Relaxed structures: P6/mmm ScB2(11-20) on P42/mmc PtS(101)

4 cells of ScB2(11-20) on 3 of PtS(101), with [0001] along [10-1]; the film is strained by −0.3% and −4.2% in the plane and +0.4% along its normal. The learned potential PET-MAD placed the film on the substrate, for up to three pairs of terminations. DFT then relaxed up to 6 Å on each side of the interface, with the rest of the substrate held and the rest of the film rigid, and the same atoms of each slab alone.

The interface (64 B, 48 Pt, 48 S and 32 Sc atoms), relaxed in r2SCAN+rVV10:
192
Lattice="0 7.0396 0 -10.4293 0 0 0 0 50.4" pbc="T T F"
S -6.953 3.448 7.634
S -3.477 3.448 7.634
S -0.001 3.448 7.634
Pt -8.692 2.14 8.425
Pt -5.215 2.14 8.425
Pt -1.739 2.14 8.425
Pt -10.427 5.553 8.442
Pt -6.95 5.553 8.442
Pt -3.474 5.553 8.442
S -6.952 0.762 9.09
S -3.476 0.762 9.09
S 0.001 0.762 9.09
S -10.428 5.122 10.645
S -6.951 5.122 10.645
S -3.475 5.122 10.645
Pt -6.953 0.27 11.364
Pt -3.476 0.27 11.364
Pt 0 0.27 11.364
Pt -8.689 3.781 11.359
Pt -5.213 3.781 11.359
Pt -1.736 3.781 11.359
S -10.428 2.452 12.121
S -6.951 2.452 12.121
S -3.475 2.452 12.121
S -6.953 6.826 13.626
S -3.476 6.826 13.626
S 0 6.826 13.626
Pt -6.953 1.975 14.382
Pt -3.476 1.975 14.382
Pt 0 1.975 14.382
Pt -8.691 5.495 14.382
Pt -5.215 5.495 14.382
Pt -1.738 5.495 14.382
S -6.953 4.164 15.138
S -3.476 4.164 15.138
S 0 4.164 15.138
S -6.953 1.503 16.649
S -3.476 1.503 16.649
S 0 1.503 16.649
Pt -8.691 0.172 17.405
Pt -5.215 0.172 17.405
Pt -1.738 0.172 17.405
Pt -6.953 3.692 17.405
Pt -3.476 3.692 17.405
Pt 0 3.692 17.405
S -6.953 5.881 18.161
S -3.476 5.881 18.161
S 0 5.881 18.161
S -6.953 3.22 19.672
S -3.476 3.22 19.672
S 0 3.22 19.672
Pt -8.691 1.889 20.428
Pt -5.215 1.889 20.428
Pt -1.738 1.889 20.428
Pt -6.953 5.409 20.428
Pt -3.476 5.409 20.428
Pt 0 5.409 20.428
S -6.953 0.558 21.184
S -3.476 0.558 21.184
S 0 0.558 21.184
S -6.953 4.937 22.695
S -3.476 4.937 22.695
S 0 4.937 22.695
Pt -6.953 0.086 23.451
Pt -3.476 0.086 23.451
Pt 0 0.086 23.451
Pt -8.691 3.606 23.451
Pt -5.215 3.606 23.451
Pt -1.738 3.606 23.451
S -6.953 2.275 24.207
S -3.476 2.275 24.207
S 0 2.275 24.207
S -7.031 6.669 25.734
S -3.511 6.679 25.704
S -0.023 6.66 25.742
Pt -3.506 1.871 26.423
Pt -5.268 5.348 26.45
Pt -7.031 1.84 26.483
Pt -0.054 1.817 26.501
Pt -1.777 5.339 26.482
Pt -8.744 5.323 26.585
S -3.536 4.035 27.236
S -6.957 4.003 27.303
S -0.091 3.977 27.345
S -3.591 1.357 28.59
S -0.087 1.215 28.724
S -7.076 1.289 28.73
Pt -1.918 6.907 29.114
Pt -5.279 6.973 29.056
Pt -3.631 3.374 29.63
Pt -0.604 3.242 29.722
Pt -6.534 3.293 29.678
Pt -8.786 5.848 29.924
S -3.655 5.651 30.082
S -0.553 5.489 30.172
S -6.575 5.58 30.166
Sc -7.605 0.966 31.471
Sc -2.373 0.951 31.587
B -0.535 2.629 31.834
B -5.831 2.689 31.768
B -4.171 2.691 31.761
Sc -2.302 4.315 31.81
Sc -7.734 4.256 31.862
B -5.873 6.069 31.914
B -4.187 6.106 31.873
B -9.381 2.557 32.031
B -9.343 6.148 31.971
B -0.553 6.103 31.98
Sc -4.988 0.862 33.303
B -6.719 2.595 33.321
B -3.251 2.617 33.28
B -1.507 2.615 33.304
B -3.248 6.136 33.312
B -1.542 6.12 33.343
Sc -10.206 0.841 33.391
B -8.431 2.581 33.41
Sc -4.993 4.373 33.406
B -8.43 6.131 33.381
B -6.739 6.12 33.366
Sc -10.184 4.352 33.476
Sc -7.584 0.847 34.938
Sc -2.386 0.855 34.917
B -5.845 2.595 34.904
B -4.114 2.602 34.902
B -0.64 2.589 34.936
Sc -2.379 4.362 34.945
B -9.328 6.143 34.949
B -5.852 6.142 34.923
B -4.117 6.141 34.909
B -0.652 6.14 34.94
B -9.326 2.587 34.973
Sc -7.592 4.36 34.971
Sc -10.204 0.845 36.501
Sc -4.982 0.847 36.486
B -8.459 2.599 36.529
B -6.723 2.601 36.505
B -3.245 2.606 36.496
B -1.514 2.603 36.505
Sc -10.202 4.37 36.499
Sc -4.984 4.372 36.49
B -8.459 6.135 36.519
B -6.724 6.134 36.513
B -3.243 6.135 36.503
B -1.515 6.134 36.511
Sc -7.592 0.849 38.084
Sc -2.377 0.849 38.084
B -9.329 2.609 38.083
B -5.855 2.608 38.084
B -4.114 2.609 38.083
B -0.64 2.608 38.084
Sc -7.592 4.368 38.084
Sc -2.377 4.368 38.084
B -9.329 6.129 38.083
B -5.855 6.128 38.084
B -4.114 6.129 38.083
B -0.64 6.128 38.084
B -8.462 2.607 39.641
B -6.721 2.607 39.64
B -3.247 2.607 39.641
B -1.506 2.607 39.64
B -8.462 6.127 39.641
B -6.721 6.127 39.64
B -3.247 6.127 39.641
B -1.506 6.127 39.64
Sc -10.198 0.849 39.661
Sc -4.984 0.849 39.661
Sc -10.198 4.369 39.661
Sc -4.984 4.369 39.661
Sc -7.592 0.848 41.178
Sc -2.377 0.848 41.178
B -9.346 2.607 41.229
B -5.835 2.606 41.231
B -4.131 2.607 41.229
B -0.621 2.606 41.231
Sc -7.592 4.368 41.178
Sc -2.377 4.368 41.178
B -9.346 6.127 41.229
B -5.835 6.126 41.231
B -4.131 6.127 41.229
B -0.621 6.126 41.231
B -8.394 2.609 42.647
B -6.792 2.61 42.642
B -3.18 2.609 42.647
B -1.578 2.61 42.642
B -8.394 6.129 42.647
B -6.792 6.13 42.642
B -3.18 6.129 42.647
B -1.578 6.13 42.642
Sc -10.195 0.848 42.901
Sc -4.981 0.848 42.901
Sc -10.195 4.368 42.901
Sc -4.981 4.368 42.901

The strained slab of P6/mmm ScB2(11-20) alone (64 B and 32 Sc atoms), relaxed in r2SCAN+rVV10:
96
Lattice="0 7.0396 0 -10.4293 0 0 0 0 25.6" pbc="T T F"
Sc -7.646 0.933 7.108
Sc -2.431 0.933 7.108
Sc -7.646 4.453 7.108
Sc -2.431 4.453 7.108
B -9.448 2.693 7.408
B -5.845 2.693 7.408
B -4.233 2.693 7.408
B -0.631 2.693 7.408
B -9.448 6.213 7.408
B -5.845 6.213 7.408
B -4.233 6.213 7.408
B -0.631 6.213 7.408
B -8.502 2.693 8.838
B -6.791 2.693 8.838
B -3.287 2.693 8.838
B -1.577 2.693 8.838
B -8.502 6.213 8.838
B -6.791 6.213 8.838
B -3.287 6.213 8.838
B -1.577 6.213 8.838
Sc -10.254 0.933 8.871
Sc -5.039 0.933 8.871
Sc -10.254 4.453 8.871
Sc -5.039 4.453 8.871
Sc -7.646 0.933 10.405
Sc -2.432 0.933 10.405
B -9.384 2.693 10.435
B -5.909 2.693 10.435
B -4.169 2.693 10.435
B -0.694 2.693 10.435
Sc -7.646 4.453 10.405
Sc -2.432 4.453 10.405
B -9.384 6.213 10.435
B -5.909 6.213 10.435
B -4.169 6.213 10.435
B -0.694 6.213 10.435
Sc -10.254 0.933 11.997
Sc -5.039 0.933 11.997
B -8.51 2.693 12.008
B -6.783 2.693 12.008
B -3.295 2.693 12.008
B -1.568 2.693 12.008
Sc -10.254 4.453 11.997
Sc -5.039 4.453 11.997
B -8.51 6.213 12.008
B -6.783 6.213 12.008
B -3.295 6.213 12.008
B -1.568 6.213 12.008
Sc -7.647 0.933 13.583
Sc -2.432 0.933 13.583
B -9.384 2.694 13.582
B -5.909 2.693 13.583
B -4.169 2.694 13.582
B -0.694 2.693 13.583
Sc -7.647 4.453 13.583
Sc -2.432 4.453 13.583
B -9.384 6.213 13.582
B -5.909 6.213 13.583
B -4.169 6.213 13.582
B -0.694 6.213 13.583
B -8.517 2.692 15.14
B -6.776 2.692 15.139
B -3.302 2.692 15.14
B -1.561 2.692 15.139
B -8.517 6.212 15.14
B -6.776 6.212 15.139
B -3.302 6.212 15.14
B -1.561 6.212 15.139
Sc -10.253 0.934 15.161
Sc -5.038 0.934 15.161
Sc -10.253 4.454 15.161
Sc -5.038 4.454 15.161
Sc -7.646 0.933 16.677
Sc -2.431 0.933 16.677
B -9.401 2.692 16.728
B -5.89 2.691 16.73
B -4.186 2.692 16.728
B -0.675 2.691 16.73
Sc -7.646 4.453 16.677
Sc -2.431 4.453 16.677
B -9.401 6.212 16.728
B -5.89 6.211 16.73
B -4.186 6.212 16.728
B -0.675 6.211 16.73
B -8.449 2.694 18.146
B -6.847 2.695 18.142
B -3.234 2.694 18.146
B -1.632 2.695 18.142
B -8.449 6.213 18.146
B -6.847 6.214 18.142
B -3.234 6.213 18.146
B -1.632 6.214 18.142
Sc -10.25 0.933 18.401
Sc -5.035 0.933 18.401
Sc -10.25 4.453 18.401
Sc -5.035 4.453 18.401
